Relaxed structures from a DFT study of these cases:
- a 2-atom Ru cluster on Si(100)-(2×1), with one F on each dimer atom
- a single Ru adatom on Si(100)-(2×1), with one F on each dimer atom
- a 3-atom Ru cluster on Si(100)-(2×1), with one F on each dimer atom

They can include metastable forms and reference structures, such as a clean host or a free molecule. Learned potentials proposed many of the starting structures, and made any amorphous part.

A slab (F8H16Ru3Si56), relaxed in r2SCAN+rVV10 with the first 32 atoms held:
83
Lattice="10.8715 0 0 0 10.8715 0 0 0 28.9" pbc="T T F"
H 0.805 0.806 2.004
H 6.239 0.804 2
H 1.912 1.913 2.004
H 7.349 1.915 2
H 3.523 3.524 2.004
H 8.957 3.522 2
H 4.63 4.631 2.004
H 10.067 4.632 2
H 0.803 6.24 2
H 6.241 6.242 2.004
H 7.348 7.349 2.004
H 1.914 7.35 2
H 3.521 8.958 2
H 8.959 8.96 2.004
H 4.631 10.068 2
H 10.066 10.067 2.004
Si 0 0.001 2.927
Si 5.435 0.001 2.927
Si 2.717 2.718 2.927
Si 8.153 2.718 2.927
Si 0 5.436 2.927
Si 5.435 5.436 2.927
Si 2.717 8.154 2.927
Si 8.153 8.154 2.927
Si 4.076 1.36 4.286
Si 9.512 1.36 4.286
Si 1.358 4.077 4.286
Si 6.794 4.077 4.286
Si 4.076 6.795 4.286
Si 9.512 6.795 4.286
Si 1.358 9.513 4.286
Si 6.794 9.513 4.286
Si 0.017 2.729 5.61
Si 5.456 2.69 5.625
Si 2.686 5.456 5.623
Si 5.385 8.214 5.605
Si 8.15 10.862 5.625
Si 2.722 0.004 5.669
Si 8.152 5.398 5.711
Si 0.014 8.151 5.664
Si 4.07 4.081 6.919
Si 6.82 6.958 6.919
Si 6.792 1.314 7.042
Si 1.348 1.395 6.997
Si 9.542 9.566 6.972
Si 9.737 4.118 7.095
Si 1.394 6.811 7.051
Si 4.115 9.557 7.072
Si 5.266 5.702 8.136
Si 8.342 2.647 8.217
Si 2.772 2.722 8.31
Ru 7.652 5.005 8.276
Si 8.219 8.187 8.305
Si 10.798 0.124 8.363
Si 2.734 8.203 8.4
Si 5.526 10.808 8.516
Si 0.193 5.434 8.555
Si 6.004 3.374 8.719
Si 4.202 1.474 9.725
Si 9.546 6.832 9.707
Si 1.341 9.646 9.71
Si 6.917 9.371 9.845
Si 1.624 4.041 9.877
Si 9.573 1.42 10.065
Si 3.96 7.058 10.088
Ru 5.737 5.204 10.341
Ru 7.749 3.171 10.383
Si 7.956 5.571 10.896
Si 10.473 8.644 10.947
Si 2.393 0.499 10.953
Si 0.7 2.228 11.083
Si 5.389 3.05 11.123
Si 3.399 5.073 11.113
Si 5.99 7.563 11.11
Si 8.716 10.308 11.069
F 2.8 0.008 12.421
F 8.565 5.35 12.374
F 0.045 8.18 12.411
F 0.398 2.604 12.608
F 5.326 2.556 12.641
F 5.896 8.005 12.643
F 8.312 10.57 12.596
F 2.987 5.111 12.655

A slab (F8H16Ru3Si56), relaxed in r2SCAN+rVV10 with the first 32 atoms held:
83
Lattice="10.8715 0 0 0 10.8715 0 0 0 28.9" pbc="T T F"
H 0.805 0.806 2.004
H 6.239 0.804 2
H 1.912 1.913 2.004
H 7.349 1.915 2
H 3.523 3.524 2.004
H 8.957 3.522 2
H 4.63 4.631 2.004
H 10.067 4.632 2
H 0.803 6.24 2
H 6.241 6.242 2.004
H 7.348 7.349 2.004
H 1.914 7.35 2
H 3.521 8.958 2
H 8.959 8.96 2.004
H 4.631 10.068 2
H 10.066 10.067 2.004
Si 0 0.001 2.927
Si 5.435 0.001 2.927
Si 2.717 2.718 2.927
Si 8.153 2.718 2.927
Si 0 5.436 2.927
Si 5.435 5.436 2.927
Si 2.717 8.154 2.927
Si 8.153 8.154 2.927
Si 4.076 1.36 4.286
Si 9.512 1.36 4.286
Si 1.358 4.077 4.286
Si 6.794 4.077 4.286
Si 4.076 6.795 4.286
Si 9.512 6.795 4.286
Si 1.358 9.513 4.286
Si 6.794 9.513 4.286
Si 8.127 0.028 5.634
Si 10.865 2.722 5.634
Si 2.724 5.428 5.643
Si 8.17 5.425 5.634
Si 0.017 8.141 5.632
Si 5.448 2.693 5.66
Si 5.424 8.159 5.663
Si 2.725 10.869 5.651
Si 9.514 9.533 6.898
Si 1.348 1.362 6.962
Si 9.487 4.046 7.03
Si 4.068 4.056 6.972
Si 1.413 6.831 7.01
Si 6.812 6.779 6.964
Si 6.795 1.354 7.078
Si 4.096 9.559 7.069
Si 8.135 8.229 8.235
Si 2.649 2.752 8.323
Si 0.064 5.386 8.335
Si 5.495 5.365 8.282
Si 0.011 10.829 8.258
Si 2.893 8.061 8.415
Si 5.429 0.018 8.494
Si 8.195 2.674 8.474
Si 9.57 1.226 9.74
Si 6.787 4.06 9.749
Ru 1.172 7.048 9.654
Si 3.967 1.393 9.751
Si 4.253 6.686 9.762
Si 9.665 7.436 9.804
Si 1.127 9.469 9.809
Si 6.884 9.502 9.755
Si 1.403 4.049 9.925
Ru 9.954 5.176 10.388
Si 2.189 0.387 10.949
Si 6.103 7.603 10.913
Si 0.491 2.121 10.98
Si 4.989 3.135 10.967
Si 3.334 4.891 10.996
Si 7.732 5.778 11.101
Si 8.606 10.404 11.13
Ru 10.435 8.861 11.367
Si 0.158 6.659 11.795
F 7.846 0.294 12.332
F 5.729 7.965 12.429
F 2.607 0.022 12.455
F 0.07 2.446 12.496
F 5.395 2.71 12.453
F 3.039 5.299 12.517
F 7.544 5.436 12.665
F 0.478 6.163 13.267

A slab (F8H16Ru3Si56), relaxed in r2SCAN+rVV10 with the first 32 atoms held:
83
Lattice="10.8715 0 0 0 10.8715 0 0 0 28.9" pbc="T T F"
H 0.805 0.806 2.004
H 6.239 0.804 2
H 1.912 1.913 2.004
H 7.349 1.915 2
H 3.523 3.524 2.004
H 8.957 3.522 2
H 4.63 4.631 2.004
H 10.067 4.632 2
H 0.803 6.24 2
H 6.241 6.242 2.004
H 7.348 7.349 2.004
H 1.914 7.35 2
H 3.521 8.958 2
H 8.959 8.96 2.004
H 4.631 10.068 2
H 10.066 10.067 2.004
Si 0 0.001 2.927
Si 5.435 0.001 2.927
Si 2.717 2.718 2.927
Si 8.153 2.718 2.927
Si 0 5.436 2.927
Si 5.435 5.436 2.927
Si 2.717 8.154 2.927
Si 8.153 8.154 2.927
Si 4.076 1.36 4.286
Si 9.512 1.36 4.286
Si 1.358 4.077 4.286
Si 6.794 4.077 4.286
Si 4.076 6.795 4.286
Si 9.512 6.795 4.286
Si 1.358 9.513 4.286
Si 6.794 9.513 4.286
Si 0.02 2.727 5.604
Si 5.454 2.688 5.62
Si 2.689 5.453 5.624
Si 5.376 8.221 5.605
Si 8.148 10.864 5.628
Si 2.717 0.007 5.669
Si 8.152 5.399 5.702
Si 0.016 8.151 5.666
Si 4.077 4.076 6.918
Si 6.824 6.969 6.9
Si 6.791 1.321 7.046
Si 1.342 1.395 6.999
Si 9.542 9.567 6.984
Si 9.735 4.106 7.091
Si 1.392 6.806 7.059
Si 4.106 9.558 7.077
Si 5.278 5.701 8.128
Si 8.332 2.672 8.22
Si 2.778 2.712 8.3
Ru 7.67 5.057 8.256
Si 8.218 8.175 8.308
Si 10.784 0.136 8.37
Si 2.734 8.199 8.409
Si 5.525 10.809 8.511
Si 0.188 5.418 8.553
Si 6.026 3.42 8.723
Si 4.198 1.469 9.729
Si 9.539 6.807 9.728
Si 1.328 9.643 9.702
Si 6.921 9.373 9.841
Si 1.628 4.026 9.867
Si 9.554 1.413 10.079
Si 3.943 7.072 10.112
Ru 5.722 5.223 10.342
Ru 7.753 3.199 10.389
Si 7.938 5.58 10.949
Si 2.38 0.498 10.956
Si 10.467 8.63 10.955
Si 0.688 2.226 11.084
Si 5.409 3.047 11.127
Si 3.39 5.07 11.106
Si 5.981 7.586 11.113
Si 8.716 10.296 11.081
F 2.785 0 12.422
F 8.507 5.428 12.448
F 0.062 8.181 12.418
F 0.4 2.615 12.61
F 5.898 8.025 12.648
F 8.307 10.542 12.609
F 5.294 2.596 12.655
F 2.991 5.07 12.652

A slab (F8H16Ru3Si56), relaxed in PBEsol with the first 32 atoms held:
83
Lattice="10.8715 0 0 0 10.8715 0 0 0 28.9" pbc="T T F"
H 0.805 0.806 2.004
H 6.239 0.804 2
H 1.912 1.913 2.004
H 7.349 1.915 2
H 3.523 3.524 2.004
H 8.957 3.522 2
H 4.63 4.631 2.004
H 10.067 4.632 2
H 0.803 6.24 2
H 6.241 6.242 2.004
H 7.348 7.349 2.004
H 1.914 7.35 2
H 3.521 8.958 2
H 8.959 8.96 2.004
H 4.631 10.068 2
H 10.066 10.067 2.004
Si 0 0.001 2.927
Si 5.435 0.001 2.927
Si 2.717 2.718 2.927
Si 8.153 2.718 2.927
Si 0 5.436 2.927
Si 5.435 5.436 2.927
Si 2.717 8.154 2.927
Si 8.153 8.154 2.927
Si 4.076 1.36 4.286
Si 9.512 1.36 4.286
Si 1.358 4.077 4.286
Si 6.794 4.077 4.286
Si 4.076 6.795 4.286
Si 9.512 6.795 4.286
Si 1.358 9.513 4.286
Si 6.794 9.513 4.286
Si 0.018 2.727 5.601
Si 5.456 2.689 5.618
Si 2.686 5.456 5.617
Si 5.37 8.226 5.599
Si 8.149 10.863 5.623
Si 2.712 0.01 5.668
Si 8.154 5.395 5.699
Si 0.014 8.154 5.663
Si 4.08 4.084 6.907
Si 6.839 6.985 6.883
Si 6.792 1.319 7.036
Si 1.338 1.398 7.001
Si 1.393 6.809 7.048
Si 9.551 9.578 6.983
Si 9.756 4.132 7.083
Si 4.114 9.571 7.071
Si 5.265 5.738 8.103
Si 8.355 2.668 8.182
Ru 7.681 5.066 8.221
Si 2.788 2.714 8.289
Si 8.227 8.18 8.3
Si 10.77 0.157 8.381
Si 2.75 8.193 8.386
Si 5.537 10.81 8.509
Si 0.212 5.42 8.552
Si 6.019 3.418 8.679
Si 4.218 1.484 9.715
Si 9.541 6.797 9.701
Si 1.34 9.642 9.673
Si 6.927 9.37 9.836
Si 1.649 4.026 9.863
Si 9.537 1.439 10.084
Si 3.964 7.07 10.091
Ru 7.757 3.205 10.338
Ru 5.742 5.224 10.31
Si 2.389 0.503 10.923
Si 7.957 5.566 10.93
Si 10.474 8.632 10.922
Si 0.696 2.223 11.061
Si 5.44 3.049 11.121
Si 3.43 5.048 11.086
Si 6.022 7.556 11.096
Si 8.727 10.297 11.061
F 2.792 0.007 12.401
F 8.527 5.417 12.438
F 0.066 8.181 12.395
F 0.428 2.6 12.603
F 3.029 5.076 12.642
F 5.913 7.998 12.638
F 8.334 10.518 12.607
F 5.334 2.598 12.659

A slab (F8H16Ru3Si56), relaxed in rev-vdW-DF2 with the first 32 atoms held:
83
Lattice="10.8715 0 0 0 10.8715 0 0 0 28.9" pbc="T T F"
H 0.805 0.806 2.004
H 6.239 0.804 2
H 1.912 1.913 2.004
H 7.349 1.915 2
H 3.523 3.524 2.004
H 8.957 3.522 2
H 4.63 4.631 2.004
H 10.067 4.632 2
H 0.803 6.24 2
H 6.241 6.242 2.004
H 7.348 7.349 2.004
H 1.914 7.35 2
H 3.521 8.958 2
H 8.959 8.96 2.004
H 4.631 10.068 2
H 10.066 10.067 2.004
Si 0 0.001 2.927
Si 5.435 0.001 2.927
Si 2.717 2.718 2.927
Si 8.153 2.718 2.927
Si 0 5.436 2.927
Si 5.435 5.436 2.927
Si 2.717 8.154 2.927
Si 8.153 8.154 2.927
Si 4.076 1.36 4.286
Si 9.512 1.36 4.286
Si 1.358 4.077 4.286
Si 6.794 4.077 4.286
Si 4.076 6.795 4.286
Si 9.512 6.795 4.286
Si 1.358 9.513 4.286
Si 6.794 9.513 4.286
Si 0.024 2.723 5.613
Si 5.454 2.693 5.636
Si 2.688 5.452 5.632
Si 5.373 8.225 5.612
Si 8.151 10.857 5.635
Si 2.716 0.008 5.681
Si 8.148 5.399 5.715
Si 0.015 8.152 5.677
Si 4.076 4.089 6.944
Si 6.817 6.979 6.925
Si 1.343 1.396 7.025
Si 9.542 9.565 7.009
Si 6.801 1.313 7.056
Si 9.749 4.115 7.102
Si 1.394 6.805 7.075
Si 4.112 9.564 7.095
Si 8.353 2.661 8.23
Si 5.248 5.746 8.177
Si 2.787 2.711 8.333
Ru 7.679 5.066 8.269
Si 8.217 8.173 8.346
Si 10.773 0.147 8.406
Si 2.744 8.194 8.427
Si 5.535 10.811 8.539
Si 0.198 5.414 8.582
Si 6.015 3.43 8.75
Si 1.33 9.639 9.723
Si 4.209 1.465 9.774
Si 9.539 6.789 9.763
Si 1.633 4.022 9.91
Si 6.926 9.378 9.888
Si 9.553 1.419 10.141
Si 3.912 7.116 10.207
Ru 7.769 3.194 10.412
Ru 5.729 5.231 10.395
Si 2.39 0.482 11
Si 7.963 5.563 11.021
Si 10.48 8.615 10.999
Si 0.698 2.221 11.142
Si 8.725 10.29 11.141
Si 5.438 3.03 11.195
Si 3.391 5.071 11.157
Si 5.991 7.591 11.175
F 8.538 5.444 12.537
F 0.104 8.152 12.465
F 2.806 10.83 12.472
F 0.414 2.618 12.684
F 5.298 2.567 12.734
F 2.978 5.056 12.717
F 5.916 8.05 12.722
F 8.312 10.53 12.686
